Relaxed structures from a DFT study of the aqueous equilibrium [Pb(H2O)6]²⁺ + C2H4NO2⁻ ⇌ [Pb(C2H4NO2)(H2O)3]⁺ + 3 H2O; ligand, in any protonation state: glycinate

They can include metastable forms and fragments. Learned potentials proposed many of the starting structures.

A dissolved species (2 C, 8 H, 1 N, 4 O and 1 Pb atoms, charge +1, singlet), relaxed in B3LYP-D4 in a continuum of water:
16
pbc="F F F"
Pb -0.564 -0.259 -1.769
N 0.745 0.925 -0.041
C 0.346 0.496 1.305
C -0.252 -0.916 1.353
O -0.669 -1.435 0.253
O -0.34 -1.476 2.457
H 1.722 0.686 -0.226
H 0.664 1.94 -0.14
H -0.44 1.173 1.677
H 1.183 0.544 2.016
O 1.729 -1.524 -1.821
O -2.555 0.989 -0.614
H 1.813 -2.103 -2.596
H 1.8 -2.118 -1.055
H -2.372 1.284 0.293
H -2.812 1.794 -1.093

A dissolved species (2 C, 10 H, 1 N, 5 O and 1 Pb atoms, charge +1, singlet), relaxed in B3LYP-D4 in a continuum of water:
19
pbc="F F F"
Pb 0.507 1.062 -0.931
N -1.771 0.265 -0.292
C -1.689 -0.832 0.679
C -0.378 -1.623 0.609
O 0.625 -1.089 0.011
O -0.335 -2.734 1.166
H -2.202 -0.052 -1.164
H -2.35 1.027 0.065
H -2.525 -1.539 0.576
H -1.738 -0.413 1.696
O 2.889 0.913 0.666
O -0.182 -0.511 -2.957
O 0.384 1.699 1.624
H 3.657 1.442 0.4
H 3.224 0.005 0.748
H -0.085 -1.438 -2.681
H 0.406 -0.418 -3.724
H 0.216 2.646 1.759
H 1.347 1.59 1.751

A dissolved species (2 C, 6 H, 1 N, 3 O and 1 Pb atoms, charge +1, singlet), relaxed in B3LYP-D4 in a continuum of water:
13
pbc="F F F"
Pb -0.244 2.168 -0.523
N 0.901 0.041 -1.039
C 0.808 -0.874 0.107
C 0.715 -0.152 1.456
O 0.96 -0.794 2.488
O 0.346 1.083 1.453
H 1.877 0.279 -1.237
H 0.524 -0.39 -1.886
H -0.115 -1.467 0.011
H 1.652 -1.578 0.142
O -2.228 0.659 -0.614
H -2.153 -0.096 -0.006
H -3.044 1.12 -0.352

A dissolved species (2 C, 12 H, 1 N, 6 O and 1 Pb atoms, charge +1, singlet), relaxed in B3LYP-D4 in a continuum of water:
22
pbc="F F F"
Pb -0.9 -0.562 1.73
N -0.535 0.755 -2.161
C 0.89 0.647 -1.844
C 1.181 -0.357 -0.733
O 0.206 -1.07 -0.305
O 2.345 -0.431 -0.283
H -0.684 1.533 -2.807
H -0.855 -0.085 -2.65
H 1.256 1.625 -1.496
H 1.513 0.367 -2.713
O -2.088 0.847 0.032
O 1.695 -1.274 2.289
O 0.517 1.656 1.598
O -2.373 -2.404 0.532
H 2.113 -0.696 2.946
H -1.5 0.867 -0.812
H -2.496 -3.192 1.085
H 0.226 2.279 2.285
H 1.445 1.465 1.811
H -2.167 1.77 0.322
H -1.887 -2.72 -0.248
H 2.097 -1.019 1.422

A dissolved species (2 C, 8 H, 1 N, 4 O and 1 Pb atoms, charge +1, singlet), relaxed in B3LYP-D4 in a continuum of water:
16
pbc="F F F"
Pb -1.592 0.48 -0.86
N 0.678 -0.492 -0.887
C 1.383 -0.215 0.372
C 0.448 0.004 1.567
O -0.787 0.275 1.33
O 0.934 -0.053 2.708
H 1.217 -0.158 -1.689
H 0.546 -1.498 -1.017
H 2.094 -1.013 0.629
H 1.96 0.717 0.259
O -2.018 -2.082 -0.479
O -0.075 2.611 -0.885
H -1.76 -2.33 0.425
H -0.61 3.417 -0.799
H 0.543 2.641 -0.136
H -2.961 -2.305 -0.539

A dissolved species (2 C, 10 H, 1 N, 5 O and 1 Pb atoms, charge +1, singlet), relaxed in B3LYP-D4 in a continuum of water:
19
pbc="F F F"
Pb 0.465 -1.179 0.804
N -1.747 -0.473 -0.102
C -1.626 0.779 -0.858
C -0.228 1.016 -1.441
O 0.753 0.34 -0.963
O -0.103 1.879 -2.327
H -2.441 -0.384 0.644
H -2.059 -1.236 -0.707
H -2.357 0.838 -1.678
H -1.824 1.625 -0.182
O 2.674 0.608 1.512
O 0.17 -2.764 -1.308
O 0.012 1.069 2.095
H 3.119 1.023 0.757
H 3.389 0.305 2.093
H 0.901 -3.397 -1.394
H 0.216 -2.223 -2.114
H 0.969 1.262 2.162
H -0.283 0.913 3.007

A dissolved species (2 C, 10 H, 1 N, 5 O and 1 Pb atoms, charge +1, singlet), relaxed in B3LYP-D4 in a continuum of water:
19
pbc="F F F"
Pb 0.955 -1.222 -0.072
N -0.331 0.855 0.3
C -1.659 0.807 -0.323
C -1.719 -0.088 -1.568
O -0.778 -0.937 -1.742
O -2.702 0.035 -2.323
H -0.404 1.052 1.3
H 0.233 1.605 -0.107
H -2.375 0.383 0.398
H -2.023 1.809 -0.596
O -0.987 -1.909 1.583
O 2.164 0.089 1.967
O 2.224 0.569 -1.523
H -0.917 -2.845 1.831
H -1.857 -1.829 1.158
H 2.997 -0.354 2.191
H 2.428 0.988 1.711
H 1.698 0.782 -2.312
H 3.055 0.208 -1.872

A dissolved species (2 C, 12 H, 1 N, 6 O and 1 Pb atoms, charge +1, singlet), relaxed in B3LYP-D4 in a continuum of water:
22
pbc="F F F"
Pb 1.571 -0.477 -0.476
N -0.868 -0.729 0.025
C -1.466 0.238 0.962
C -1.414 1.659 0.384
O -1.06 2.592 1.153
O -1.702 1.793 -0.839
H -1.363 -0.696 -0.87
H -0.98 -1.681 0.385
H -0.926 0.2 1.915
H -2.526 -0.006 1.16
O 0.694 1.332 -2.086
O 0.7 -1.938 -2.552
O 1.622 1.629 1.044
O 1.615 -1.46 2.018
H 0.752 2.055 1.214
H 0.582 0.944 -2.969
H 0.83 -2.891 -2.421
H 0.829 -1.219 2.535
H -0.219 1.562 -1.781
H -0.247 -1.843 -2.744
H 1.625 -2.431 2.025
H 1.95 1.364 1.918

A dissolved species (2 C, 14 H, 1 N, 7 O and 1 Pb atoms, charge +1, singlet), relaxed in B3LYP-D4 in a continuum of water:
25
pbc="F F F"
Pb 1.072 -0.62 1.201
N -1.96 0.991 -0.923
C -2.201 -0.303 -1.6
C -1.701 -1.479 -0.757
O -1.538 -1.295 0.484
O -1.46 -2.55 -1.366
H -0.897 1.077 -0.679
H -2.501 1.067 -0.055
H -3.277 -0.427 -1.795
H -1.672 -0.292 -2.561
O -1.188 0.497 2.532
O 1.316 -2.361 -0.828
O 2.042 1.512 2.495
O 0.614 0.926 -0.405
O 3.571 -0.301 0.37
H -2.234 1.775 -1.525
H -1.634 -0.025 1.832
H -1.296 1.421 2.259
H 0.399 -2.594 -1.095
H 1.696 -1.923 -1.606
H 2.866 1.81 2.077
H 1.44 2.27 2.421
H 1.011 1.774 -0.152
H 3.964 -1.156 0.131
H 3.567 0.207 -0.457

A dissolved species (2 C, 8 H, 1 N, 4 O and 1 Pb atoms, charge +1, singlet), relaxed in B3LYP-D4 in a continuum of water:
16
pbc="F F F"
Pb 0.311 1.766 2.158
N 0.303 -1.781 -1.559
C 1.243 -0.631 -1.529
C 1.02 0.26 -0.315
O 0.076 -0.039 0.48
O 1.776 1.244 -0.167
H 0.413 -2.385 -0.732
H -0.679 -1.471 -1.578
H 2.269 -1.023 -1.518
H 1.101 -0.043 -2.446
O -1.873 0.645 2.96
O -1.007 3.039 0.906
H 0.462 -2.363 -2.393
H -2.456 0.414 2.218
H -1.705 -0.195 3.418
H -1.254 2.562 0.098

A dissolved species with 12 outer waters (2 C, 34 H, 1 N, 17 O and 1 Pb atoms, charge +1, singlet), relaxed in B3LYP-D4 in a continuum of water:
55
pbc="F F F"
Pb 1.051 -0.331 -0.467
N 0.312 1.754 0.653
C -0.915 2.331 0.094
C -1.788 1.313 -0.639
O -1.222 0.265 -1.098
O -3.003 1.562 -0.797
H 0.17 1.497 1.634
H 1.069 2.442 0.642
H -1.522 2.83 0.864
H -0.649 3.091 -0.658
O -0.216 -1.308 1.632
O 3.128 0.186 1.126
O 1.81 1.577 -2.07
H 0.305 -2.11 1.87
H -1.112 -1.622 1.344
H 3.559 -0.704 1.186
H 3.671 0.757 0.537
H 1.921 1.076 -2.914
H 2.702 1.813 -1.731
O 4.025 2.206 -0.522
H 3.644 2.848 0.131
H 4.915 2.527 -0.73
O -1.066 -0.248 -3.795
H -1.132 0.003 -2.846
H -1.725 -0.976 -3.87
O 2.701 3.667 1.359
H 2.625 3.084 2.156
H 2.981 4.534 1.686
O 2.487 1.726 3.293
H 1.562 1.456 3.473
H 2.777 1.094 2.592
O 1.492 -3.406 2.224
H 1.504 -3.63 3.169
H 1.264 -4.237 1.777
O -2.71 -2.144 0.897
H -2.749 -3.1 0.744
H -3.184 -1.741 0.126
O 1.605 -0.005 -4.317
H 2.057 -0.857 -4.214
H 0.645 -0.205 -4.177
O -4.04 -0.974 -1.218
H -5.019 -0.971 -1.102
H -3.749 -0.031 -1.147
O -3.145 -2.101 -3.568
H -3.488 -1.723 -2.719
H -2.858 -2.999 -3.343
O -0.081 0.597 3.59
H -0.212 -0.134 2.936
H -0.962 0.967 3.749
O 3.941 -2.395 1.322
H 3.117 -2.799 1.677
H 4.626 -2.599 1.976
O -6.799 -0.977 -0.914
H -7.081 -1.315 -0.049
H -7.238 -1.558 -1.556

A dissolved species with 12 outer waters (2 C, 32 H, 1 N, 16 O and 1 Pb atoms, charge +1, singlet), relaxed in B3LYP-D4 in a continuum of water:
52
pbc="F F F"
Pb -0.763 1.041 -1.873
N 1.119 2.236 -0.811
C 1.557 1.573 0.422
C 0.458 0.764 1.106
O -0.566 0.43 0.411
O 0.627 0.436 2.295
H 1.897 2.329 -1.468
H 0.771 3.179 -0.596
H 1.96 2.29 1.152
H 2.359 0.859 0.188
O 1.055 -0.732 -2.03
O -2.244 2.871 -0.718
H 0.905 -1.374 -2.772
H 1.15 -1.298 -1.221
H -2.926 2.465 -0.12
H -2.746 3.31 -1.448
O 1.656 -2.411 0
H 1.227 -2.719 0.836
H 2.548 -2.058 0.236
O -1.055 -1.396 3.355
H -0.447 -0.688 3.011
H -1.838 -1.312 2.769
O 0.808 -2.672 -3.913
H -0.101 -2.905 -4.158
H 1.091 -3.371 -3.27
O -2.835 -0.717 1.294
H -1.98 -0.357 0.94
H -3.098 -1.416 0.676
O 1.629 -4.355 -1.923
H 1.707 -3.692 -1.189
H 2.519 -4.721 -2.033
O 0.477 -3.395 2.265
H -0.132 -2.736 2.685
H -0.081 -4.158 2.051
O -3.591 4.072 -2.787
H -3.138 4.872 -3.098
H -3.632 3.498 -3.568
O -4.062 1.724 0.952
H -3.737 0.8 1.081
H -4.933 1.634 0.536
O 3.64 0.221 -2.008
H 2.709 -0.093 -2.117
H 4.112 -0.109 -2.787
O -0.38 4.526 0.412
H -1.128 4 0.038
H -0.504 5.421 0.063
O 4.113 -1.211 0.313
H 4.053 -0.698 -0.53
H 4.872 -1.803 0.197
O -1.715 -0.996 6.003
H -1.486 -1.105 5.048
H -1.901 -0.051 6.104

A dissolved species with 12 outer waters (2 C, 38 H, 1 N, 19 O and 1 Pb atoms, charge +1, singlet), relaxed in B3LYP-D4 in a continuum of water:
61
pbc="F F F"
Pb 0.3 -0.545 -0.202
N -0.934 1.514 0.549
C -2.381 1.416 0.343
C -2.765 0.5 -0.819
O -1.92 -0.38 -1.194
O -3.9 0.626 -1.327
H -0.724 1.72 1.526
H -0.546 2.283 0
H -2.842 0.973 1.24
H -2.848 2.4 0.188
O -0.953 -1.172 2.028
O 2.133 0.662 1.487
O 1.036 1.443 -1.743
H -0.538 -0.578 2.694
H -0.648 -2.086 2.253
H 2.996 0.224 1.548
H 2.295 1.539 1.052
H 1.665 1.062 -2.396
H 1.554 2.051 -1.167
O 0.43 -1.735 -3
H -0.417 -2.019 -3.412
H 0.864 -2.536 -2.635
O -0.195 -4.36 -0.203
H -0.958 -3.894 -0.627
H 0.605 -4.052 -0.682
O 2.509 -0.12 -3.447
H 1.726 -0.726 -3.503
H 2.846 -0.007 -4.348
O -2.378 -3.116 -1.327
H -2.29 -3.181 -2.3
H -2.3 -2.147 -1.182
O 3.692 -1.385 -1.291
H 3.461 -0.841 -0.522
H 3.373 -0.871 -2.07
O 0.422 4.566 1.398
H 0.066 4.099 2.202
H -0.35 4.715 0.831
O 0.417 0.69 3.585
H 1.145 0.699 2.915
H 0.822 0.391 4.413
O -4.039 -0.641 -3.76
H -4.015 -0.225 -2.859
H -4.915 -1.053 -3.823
O 2.045 -3.552 -1.638
H 2.562 -4.247 -2.071
H 2.682 -2.818 -1.444
O -2.036 -2.481 -4.039
H -2.767 -1.811 -3.993
H -2.124 -2.918 -4.898
O 2.244 3.014 0.179
H 1.584 3.622 0.617
H 3.06 3.526 0.075
O -0.142 -3.749 2.421
H 0.776 -3.813 2.726
H -0.115 -4.002 1.458
O -0.515 3.312 3.606
H -0.169 2.393 3.674
H -0.208 3.775 4.418
O 0.312 4.73 5.862
H 1.278 4.795 5.934
H 0.035 4.324 6.698
